Relaxed structures: P-3m1 CaMg2Bi2(10-11) on Fm-3m BaS(100)

3 cells of CaMg2Bi2(10-11) on 6 of BaS(100), with [2-1-1-3] along [011]; the film is strained by +2.6% and −3.2% in the plane and +0.4% along its normal. The learned potential PET-MAD placed the film on the substrate, for up to three pairs of terminations. DFT then relaxed up to 6 Å on each side of the interface, with the rest of the substrate held and the rest of the film rigid, and the same atoms of each slab alone.

The interface (36 Ba, 42 Bi, 21 Ca, 42 Mg and 36 S atoms), relaxed in r2SCAN+rVV10:
177
Lattice="-9.034 0 0 -4.517 -13.551 0 0 0 56" pbc="T T F"
S -13.549 -13.549 7.043
S -9.032 -13.549 7.043
Ba -11.289 -11.292 7.037
Ba -6.772 -11.292 7.037
S -9.032 -9.032 7.043
S -4.515 -9.032 7.043
Ba -11.289 -6.775 7.037
Ba -6.772 -6.775 7.037
S -9.032 -4.515 7.043
S -4.515 -4.515 7.043
Ba -6.772 -2.258 7.037
Ba -2.255 -2.258 7.037
Ba -13.547 -13.547 10.177
Ba -9.03 -13.547 10.177
S -11.291 -11.287 10.169
S -6.774 -11.287 10.169
Ba -9.03 -9.03 10.177
Ba -4.513 -9.03 10.177
S -6.774 -6.77 10.169
S -2.257 -6.77 10.169
Ba -9.03 -4.513 10.177
Ba -4.513 -4.513 10.177
S -6.774 -2.253 10.169
S -2.257 -2.253 10.169
Ba -11.293 -11.293 13.386
Ba -6.776 -11.293 13.386
S -9.034 -9.034 13.386
S -4.517 -9.034 13.386
Ba -6.775 -6.776 13.386
Ba -2.259 -6.776 13.386
S -9.034 -4.517 13.386
S -4.517 -4.517 13.386
Ba -6.776 -2.259 13.386
Ba -2.259 -2.259 13.386
S -4.517 0 13.386
S 0 0 13.386
S -11.293 -11.293 16.58
S -6.776 -11.293 16.58
Ba -9.034 -9.034 16.58
Ba -4.517 -9.034 16.58
S -6.775 -6.776 16.58
S -2.259 -6.776 16.58
Ba -9.034 -4.517 16.58
Ba -4.517 -4.517 16.58
S -6.776 -2.259 16.58
S -2.259 -2.259 16.58
Ba -4.517 0 16.58
Ba 0 0 16.58
S -9.034 -9.031 19.711
S -9.018 -4.515 19.726
Ba -2.29 -2.259 19.747
S -9.056 -13.527 19.766
S -4.539 -13.53 19.819
Ba -11.307 -11.288 19.753
Ba -6.78 -11.295 19.788
S -4.512 -9.046 19.826
Ba -6.745 -6.765 19.777
Ba -2.265 -6.759 19.78
S -4.535 -4.525 19.843
Ba -6.778 -2.237 19.771
Ba -8.91 -9.007 22.811
Ba -9.028 -4.375 22.814
S -2.381 -2.308 22.795
S -11.281 -11.206 22.904
S -6.657 -6.845 22.926
Ba -4.545 -0.052 22.933
Ba -4.683 -13.483 23.032
Ba -4.508 -9.038 23.036
S -11.101 -6.733 23.011
S -6.916 -2.128 22.969
S -6.873 -11.332 23.133
Ba -4.53 -4.568 23.152
Mg -11.117 -10.906 25.353
Mg -10.19 -6.494 25.367
Mg -7.587 -1.972 25.457
Bi -7.647 -4.696 26.115
Ca -7.321 -11.692 26.223
Bi -10.263 -13.453 26.287
Bi -9.08 -8.985 26.255
Ca -6.219 -7.362 26.495
Bi -1.301 -1.042 26.481
Bi -4.566 -10.093 26.625
Bi -3.393 -5.513 26.788
Ca -4.144 -2.499 26.819
Mg -10.009 -3.81 27.511
Mg -12.904 -12.785 27.563
Mg -11.612 -8.243 27.619
Mg -7.09 -4.481 28.954
Mg -10.014 -13.472 29.148
Mg -8.579 -8.995 29.085
Bi -7.822 -11.671 29.754
Bi -6.375 -7.163 29.777
Bi -4.875 -2.649 29.832
Ca -1.857 -0.941 30.017
Ca -4.95 -9.999 30.063
Ca -3.455 -5.482 30.108
Bi -12.573 -12.834 30.455
Bi -11.067 -8.317 30.455
Bi -9.561 -3.8 30.455
Mg -10.381 -11.006 31.197
Mg -8.876 -6.489 31.197
Mg -7.37 -1.972 31.197
Mg -7.474 -11.74 32.663
Mg -5.968 -7.223 32.663
Mg -4.463 -2.706 32.663
Bi -5.281 -9.915 33.402
Bi -3.776 -5.398 33.402
Bi -2.27 -0.881 33.402
Ca -12.897 -12.757 33.742
Ca -11.392 -8.24 33.742
Ca -9.886 -3.723 33.742
Bi -9.972 -11.08 34.082
Bi -8.467 -6.563 34.082
Bi -6.961 -2.046 34.082
Mg -7.781 -9.252 34.823
Mg -6.275 -4.735 34.823
Mg -4.77 -0.218 34.823
Mg -4.873 -9.985 36.29
Mg -3.368 -5.468 36.29
Mg -1.862 -0.951 36.29
Bi -13.22 -12.677 37.029
Bi -11.715 -8.16 37.029
Bi -10.209 -3.643 37.029
Ca -10.297 -11.002 37.368
Ca -8.791 -6.485 37.368
Ca -7.286 -1.968 37.368
Bi -7.372 -9.325 37.709
Bi -5.866 -4.808 37.709
Bi -4.361 -0.291 37.709
Mg -6.686 -12.014 38.45
Mg -5.181 -7.497 38.45
Mg -3.675 -2.98 38.45
Mg -12.813 -12.748 39.917
Mg -11.307 -8.231 39.917
Mg -9.801 -3.714 39.917
Bi -10.62 -10.922 40.656
Bi -9.114 -6.405 40.656
Bi -7.609 -1.888 40.656
Ca -7.697 -9.248 40.995
Ca -6.191 -4.731 40.995
Ca -4.685 -0.214 40.995
Bi -6.277 -12.088 41.335
Bi -4.772 -7.571 41.335
Bi -3.266 -3.054 41.335
Mg -4.086 -10.26 42.077
Mg -2.58 -5.743 42.077
Mg -1.075 -1.226 42.077
Mg -10.212 -10.993 43.544
Mg -8.707 -6.476 43.544
Mg -7.201 -1.959 43.544
Bi -8.02 -9.168 44.283
Bi -6.514 -4.651 44.283
Bi -5.008 -0.134 44.283
Ca -6.636 -12.024 44.692
Ca -5.13 -7.507 44.692
Ca -3.625 -2.99 44.692
Bi -3.67 -10.356 44.95
Bi -2.164 -5.839 44.95
Bi -0.658 -1.322 44.95
Mg -12.004 -13.05 45.772
Mg -10.498 -8.533 45.772
Mg -8.992 -4.016 45.772
Mg -7.581 -9.273 47.17
Mg -6.076 -4.756 47.17
Mg -4.57 -0.239 47.17
Bi -6.944 -11.951 48.032
Bi -5.438 -7.434 48.032
Bi -3.932 -2.917 48.032
Ca -4.069 -10.267 48.128
Ca -2.563 -5.75 48.128
Ca -1.058 -1.233 48.128
Bi -11.68 -13.073 48.703
Bi -10.174 -8.556 48.703
Bi -8.668 -4.039 48.703
Mg -9.497 -11.257 48.998
Mg -7.991 -6.74 48.998
Mg -6.486 -2.223 48.998

The strained slab of P-3m1 CaMg2Bi2(10-11) alone (42 Bi, 21 Ca and 42 Mg atoms), relaxed in r2SCAN+rVV10:
105
Lattice="-9.034 0 0 -4.517 -13.551 0 0 0 38.4" pbc="T T F"
Mg -11.115 -10.733 7.579
Mg -9.611 -6.216 7.577
Mg -8.105 -1.699 7.578
Bi -10.42 -13.437 7.872
Bi -8.914 -8.919 7.872
Bi -7.408 -4.403 7.872
Ca -7.506 -11.722 8.476
Bi -4.645 -10.038 8.506
Ca -6.003 -7.206 8.476
Bi -3.14 -5.521 8.506
Ca -4.495 -2.688 8.476
Bi -1.634 -1.004 8.507
Mg -13.036 -12.714 9.413
Mg -11.53 -8.197 9.413
Mg -10.024 -3.681 9.413
Mg -10.1 -13.459 10.818
Mg -8.594 -8.942 10.819
Mg -7.088 -4.425 10.818
Bi -7.896 -11.64 11.625
Bi -6.391 -7.123 11.625
Bi -4.885 -2.606 11.625
Ca -4.941 -9.97 11.891
Ca -3.435 -5.453 11.891
Ca -1.93 -0.937 11.891
Bi -12.586 -12.822 12.289
Bi -11.081 -8.305 12.289
Bi -9.575 -3.788 12.289
Mg -10.395 -10.994 13.03
Mg -8.889 -6.477 13.03
Mg -7.384 -1.96 13.03
Mg -7.487 -11.728 14.497
Mg -5.982 -7.211 14.497
Mg -4.476 -2.694 14.497
Bi -5.295 -9.903 15.236
Bi -3.789 -5.386 15.236
Bi -2.284 -0.869 15.236
Ca -12.911 -12.745 15.575
Ca -11.405 -8.228 15.575
Ca -9.9 -3.711 15.575
Bi -9.986 -11.068 15.915
Bi -8.48 -6.551 15.915
Bi -6.975 -2.034 15.915
Mg -7.795 -9.24 16.657
Mg -6.289 -4.723 16.657
Mg -4.783 -0.206 16.657
Mg -4.887 -9.973 18.124
Mg -3.381 -5.456 18.124
Mg -1.876 -0.939 18.124
Bi -13.234 -12.665 18.863
Bi -11.728 -8.148 18.863
Bi -10.223 -3.631 18.863
Ca -10.311 -10.99 19.202
Ca -8.805 -6.473 19.202
Ca -7.299 -1.956 19.202
Bi -7.386 -9.313 19.542
Bi -5.88 -4.796 19.542
Bi -4.374 -0.279 19.542
Mg -6.7 -12.002 20.284
Mg -5.194 -7.485 20.284
Mg -3.688 -2.968 20.284
Mg -12.826 -12.736 21.751
Mg -11.321 -8.219 21.751
Mg -9.815 -3.702 21.751
Bi -10.634 -10.91 22.49
Bi -9.128 -6.393 22.49
Bi -7.622 -1.876 22.49
Ca -7.71 -9.236 22.829
Ca -6.205 -4.719 22.829
Ca -4.699 -0.202 22.829
Bi -6.291 -12.075 23.169
Bi -4.785 -7.558 23.169
Bi -3.279 -3.041 23.169
Mg -4.099 -10.248 23.911
Mg -2.594 -5.731 23.911
Mg -1.088 -1.214 23.911
Mg -10.226 -10.981 25.378
Mg -8.72 -6.464 25.378
Mg -7.215 -1.947 25.378
Bi -8.033 -9.156 26.116
Bi -6.528 -4.639 26.116
Bi -5.022 -0.122 26.116
Ca -6.65 -12.012 26.526
Ca -5.144 -7.495 26.526
Ca -3.638 -2.978 26.526
Bi -3.683 -10.344 26.783
Bi -2.177 -5.827 26.783
Bi -0.672 -1.31 26.783
Mg -12.017 -13.038 27.606
Mg -10.512 -8.521 27.606
Mg -9.006 -4.004 27.606
Mg -7.595 -9.261 29.003
Mg -6.089 -4.744 29.003
Mg -4.583 -0.227 29.003
Bi -6.957 -11.939 29.866
Bi -5.451 -7.422 29.866
Bi -3.946 -2.905 29.866
Ca -4.083 -10.255 29.961
Ca -2.577 -5.737 29.961
Ca -1.071 -1.22 29.961
Bi -11.693 -13.061 30.537
Bi -10.188 -8.544 30.537
Bi -8.682 -4.027 30.537
Mg -9.511 -11.244 30.832
Mg -8.005 -6.727 30.832
Mg -6.499 -2.21 30.832
